Relaxed surfaces of ZnB2Se4 (I-4)

Miller indices refer to the conventional cell with roughly a = 5.2 Å, c = 9.6 Å. A slab's termination, or an adsorbate's site, needn't be the most stable one. Unless it was free, the lattice is the bulk crystal's, which may come from another functional.

A (103) slab (8 B, 16 Se and 4 Zn atoms), relaxed in r2SCAN with the first 11 atoms held:
28
Lattice="5.2986 0 0 -2.6493 9.2158 0 0 0 24.2366" pbc="T T F"
B 2.649 2.438 10.185
Se 1.551 4.147 10.647
B 2.649 5.903 10.856
Se 1.24 7.392 11.223
Zn 0 0.153 11.526
Se 3.747 2.007 11.902
Se -1.24 5.498 12.334
B 0 7.084 12.867
Se -1.098 8.793 13.329
B 2.649 1.334 13.538
Se 1.24 2.822 13.905
Se 1.256 5.671 6.862
Se 1.665 8.828 7.534
B 2.237 6.947 7.893
Se 3.945 2.684 8.494
B -0.181 1.045 8.59
Zn 0.099 4.707 8.745
Se -1.595 6.587 9.23
Se 1.484 0.779 9.613
Zn 2.666 4.748 14.252
Se 1.114 6.639 14.577
Se 4.042 0.955 15.016
B 0.055 2.533 15.618
B -0.237 6.067 15.962
Se -1.104 4.262 16.094
Zn 2.261 0.307 16.594
Se -0.859 7.276 17.268
Se 0.853 2.013 17.358

A (102) slab (12 B, 24 Se and 6 Zn atoms), relaxed in r2SCAN with the first 14 atoms held:
42
Lattice="5.2986 0 0 0 14.119 0 0 0 23.0437" pbc="T T F"
Se 1.409 2.518 10.471
B 2.649 4.177 10.694
B 2.649 7.706 10.694
Zn 2.649 11.236 10.694
Se 1.098 13.128 10.71
Se 1.551 5.942 10.822
Se 1.24 9.237 10.771
Se 4.058 7.589 12.222
Zn 0 2.188 12.444
B 0 9.248 12.444
B 0 12.777 12.444
Se 3.89 0.189 12.521
Se 3.747 4.08 12.461
Se 4.201 11.013 12.572
Se 1.225 6.788 6.816
Se 1.696 9.976 6.844
Se 0.877 2.876 7.067
Se 1.282 13.139 7.282
B 2.231 8.203 7.591
Zn 2.373 1.204 7.653
B 2.463 11.56 7.662
Se 4.127 11.478 8.723
Zn 0.105 6.075 8.813
B 0.051 2.671 8.885
Se 3.884 4.166 8.979
Se 3.696 8.089 8.978
B 5.259 13.229 8.971
Se 4.215 0.853 9.11
Se 1.395 12.678 13.965
B 2.667 3.645 14.18
Zn 2.638 7.341 14.169
Se 1.119 9.213 14.213
B 2.703 0.223 14.269
Se 1.31 5.336 14.272
Se 1.524 1.968 14.374
B 5.01 5.384 15.333
Zn 4.949 12.367 15.644
B 5.097 8.873 15.67
Se 3.97 3.773 15.763
Se 4.235 7.086 16.096
Se 3.465 14.101 16.098
Se 4.471 10.261 16.765

A (101) slab (6 B, 12 Se and 3 Zn atoms), relaxed in r2SCAN with the first 7 atoms held:
21
Lattice="5.2986 0 0 -2.6493 5.3647 0 0 0 26.3912" pbc="T T F"
Se 1.098 4.542 11.577
Zn 2.649 2.748 12.179
Se 1.24 0.884 12.904
B 0 4.776 13.331
Se -1.098 3.15 14.028
B 0 1.44 14.483
Se 1.409 5.164 14.814
Se 3.592 1.767 6.903
Zn 5.017 0.217 7.918
Se 1.232 3.475 8.293
B 2.705 2.033 8.673
Se 1.578 0.392 9.439
B -0.021 4.022 9.851
Se 4.045 2.414 10.243
Se 1.074 1.93 16.207
Zn 2.674 0.214 16.737
Se -1.318 3.683 17.544
B 0.029 2.071 17.966
B 2.394 4.044 18.566
Se 4.204 0.487 18.708
Se 1.341 2.622 19.45
